Relaxed structures from a DFT study of BCl3 adsorbed on Ru(0001)

They can include metastable forms and reference structures, such as a clean host or a free molecule. Learned potentials proposed many of the starting structures, and made any amorphous part.

A slab (BCl3Ru64), relaxed in rev-vdW-DF2 with the first 32 atoms held:
68
Lattice="10.8425 0 0 -5.4212 9.3898 0 0 0 22.5" pbc="T T F"
Ru 0 1.565 6
Ru 2.711 1.565 6
Ru 5.421 1.565 6
Ru 8.132 1.565 6
Ru -1.355 3.912 6
Ru 1.355 3.912 6
Ru 4.066 3.912 6
Ru 6.777 3.912 6
Ru -2.711 6.26 6
Ru 0 6.26 6
Ru 2.711 6.26 6
Ru 5.421 6.26 6
Ru -4.066 8.607 6
Ru -1.355 8.607 6
Ru 1.355 8.607 6
Ru 4.066 8.607 6
Ru 1.355 0.783 8.138
Ru 4.066 0.783 8.138
Ru 6.777 0.783 8.138
Ru 9.487 0.783 8.138
Ru 0 3.13 8.138
Ru 2.711 3.13 8.138
Ru 5.421 3.13 8.138
Ru 8.132 3.13 8.138
Ru -1.355 5.477 8.138
Ru 1.355 5.477 8.138
Ru 4.066 5.477 8.138
Ru 6.777 5.477 8.138
Ru -2.711 7.825 8.138
Ru 0 7.825 8.138
Ru 2.711 7.825 8.138
Ru 5.421 7.825 8.138
Ru 0.001 1.565 10.271
Ru 2.717 1.556 10.277
Ru 5.432 1.564 10.27
Ru 8.138 1.562 10.289
Ru -1.348 3.903 10.27
Ru 1.361 3.908 10.27
Ru 4.075 3.907 10.272
Ru 6.783 3.903 10.27
Ru -2.703 6.256 10.258
Ru 0.002 6.258 10.277
Ru 2.717 6.257 10.27
Ru 5.432 6.259 10.277
Ru -4.059 8.603 10.258
Ru -1.348 8.603 10.258
Ru 1.367 8.606 10.27
Ru 4.067 8.606 10.271
Ru 1.382 0.786 12.317
Ru 4.047 0.785 12.317
Ru 2.714 3.118 12.327
Ru 0.051 3.158 12.324
Ru 5.381 3.153 12.323
Ru -1.336 5.495 12.319
Ru 1.353 5.479 12.327
Ru 4.078 5.48 12.326
Ru 6.765 5.492 12.317
Ru -2.71 7.825 12.331
Ru -0.005 7.799 12.319
Ru 2.712 7.767 12.324
Ru 5.432 7.8 12.317
Ru 6.731 0.752 12.402
Ru 9.537 0.753 12.402
Ru 8.135 3.185 12.401
B 8.151 1.552 14.122
Cl 6.62 0.67 14.846
Cl 9.685 0.666 14.845
Cl 8.151 3.319 14.847

A slab (BCl3Ru64), relaxed in rev-vdW-DF2 with the first 32 atoms held:
68
Lattice="10.8425 0 0 -5.4212 9.3898 0 0 0 22.5" pbc="T T F"
Ru 0 1.565 6
Ru 2.711 1.565 6
Ru 5.421 1.565 6
Ru 8.132 1.565 6
Ru -1.355 3.912 6
Ru 1.355 3.912 6
Ru 4.066 3.912 6
Ru 6.777 3.912 6
Ru -2.711 6.26 6
Ru 0 6.26 6
Ru 2.711 6.26 6
Ru 5.421 6.26 6
Ru -4.066 8.607 6
Ru -1.355 8.607 6
Ru 1.355 8.607 6
Ru 4.066 8.607 6
Ru 1.355 0.783 8.138
Ru 4.066 0.783 8.138
Ru 6.777 0.783 8.138
Ru 9.487 0.783 8.138
Ru 0 3.13 8.138
Ru 2.711 3.13 8.138
Ru 5.421 3.13 8.138
Ru 8.132 3.13 8.138
Ru -1.355 5.477 8.138
Ru 1.355 5.477 8.138
Ru 4.066 5.477 8.138
Ru 6.777 5.477 8.138
Ru -2.711 7.825 8.138
Ru 0 7.825 8.138
Ru 2.711 7.825 8.138
Ru 5.421 7.825 8.138
Ru 0.005 1.563 10.258
Ru 2.717 1.558 10.289
Ru 5.429 1.562 10.259
Ru 8.138 1.556 10.279
Ru -1.344 3.912 10.279
Ru 1.368 3.904 10.265
Ru 4.068 3.904 10.264
Ru 6.779 3.911 10.278
Ru -2.704 6.255 10.259
Ru 0.005 6.263 10.265
Ru 2.718 6.256 10.263
Ru 5.43 6.263 10.264
Ru -4.056 8.605 10.289
Ru -1.352 8.605 10.288
Ru 1.355 8.601 10.265
Ru 4.08 8.601 10.265
Ru 6.803 0.78 12.318
Ru 9.466 0.778 12.318
Ru 8.137 3.127 12.328
Ru -0.006 3.15 12.318
Ru 2.716 3.182 12.323
Ru 5.436 3.151 12.319
Ru -1.34 5.457 12.318
Ru 1.358 5.476 12.327
Ru 4.067 5.477 12.328
Ru 6.765 5.454 12.32
Ru 0.049 7.796 12.322
Ru 2.713 7.823 12.327
Ru 5.379 7.794 12.323
Ru 1.332 0.796 12.398
Ru 4.097 0.796 12.399
Ru -2.707 7.792 12.401
B -2.711 9.383 14.182
Cl 1.181 0.877 14.862
Cl 4.244 0.876 14.86
Cl -2.707 7.614 14.862
